Relaxed structures: Co3N

Biaxial strain was applied to Co3N in the (11-20) plane. Positive strain is tensile. The atoms and the rest of the lattice relaxed, so that the only stress is the imposed one.

Co3N (P6322), -0.5% biaxial strain in the (11-20) plane, spin-polarized, relaxed in PBEsol:
{"group": "C222_1", "cell": {"a": 4.488, "b": 7.696, "c": 4.252}, "sites": [["Co", "4a", 0.175, 0.5, 0], ["Co", "8c", 0.1631, 0.1624, 0.0005], ["N", "4b", 0, 0.3331, 0.75]]}

Co3N (P6322), -0.5% biaxial strain in the (11-20) plane, spin-polarized, relaxed in r2SCAN (doubtful):
{"group": "C222_1", "cell": {"a": 4.555, "b": 7.814, "c": 4.254}, "sites": [["Co", "4a", 0.176, 0.5, 0], ["Co", "8c", 0.1623, 0.1618, 0.0004], ["N", "4b", 0, 0.3332, 0.75]]}

Co3N (P6322), -1% biaxial strain in the (11-20) plane, spin-polarized, relaxed in PBEsol:
{"group": "C222_1", "cell": {"a": 4.511, "b": 7.657, "c": 4.231}, "sites": [["Co", "4a", 0.1756, 0.5, 0], ["Co", "8c", 0.1634, 0.1622, 0.0009], ["N", "4b", 0, 0.3329, 0.75]]}

Co3N (P6322), -1% biaxial strain in the (11-20) plane, spin-polarized, relaxed in r2SCAN (doubtful):
{"group": "C222_1", "cell": {"a": 4.577, "b": 7.775, "c": 4.233}, "sites": [["Co", "4a", 0.1764, 0.5, 0], ["Co", "8c", 0.1624, 0.1615, 0.0008], ["N", "4b", 0, 0.3331, 0.75]]}

Co3N (P6322), -1.5% biaxial strain in the (11-20) plane, spin-polarized, relaxed in PBEsol:
{"group": "C222_1", "cell": {"a": 4.535, "b": 7.618, "c": 4.209}, "sites": [["Co", "4a", 0.1762, 0.5, 0], ["Co", "8c", 0.1637, 0.1619, 0.0014], ["N", "4b", 0, 0.3327, 0.75]]}

Co3N (P6322), -1.5% biaxial strain in the (11-20) plane, spin-polarized, relaxed in r2SCAN (doubtful):
{"group": "C222_1", "cell": {"a": 4.598, "b": 7.736, "c": 4.212}, "sites": [["Co", "4a", 0.1768, 0.5, 0], ["Co", "8c", 0.1625, 0.1613, 0.0012], ["N", "4b", 0, 0.333, 0.75]]}

Co3N (P6322), -1.5% biaxial strain in the (11-20) plane, other dimensions held, spin-polarized, relaxed in PBEsol:
{"group": "C222_1", "cell": {"a": 4.465, "b": 7.618, "c": 4.209}, "sites": [["Co", "4a", 0.1769, 0.5, 0], ["Co", "8c", 0.1625, 0.1616, 0.0007], ["N", "4b", 0, 0.333, 0.75]]}

Co3N (P6322), -1.5% biaxial strain in the (11-20) plane, other dimensions held, spin-polarized, relaxed in r2SCAN (doubtful):
{"group": "C222_1", "cell": {"a": 4.534, "b": 7.736, "c": 4.212}, "sites": [["Co", "4a", 0.1778, 0.5, 0], ["Co", "8c", 0.1617, 0.161, 0.0006], ["N", "4b", 0, 0.3332, 0.75]]}
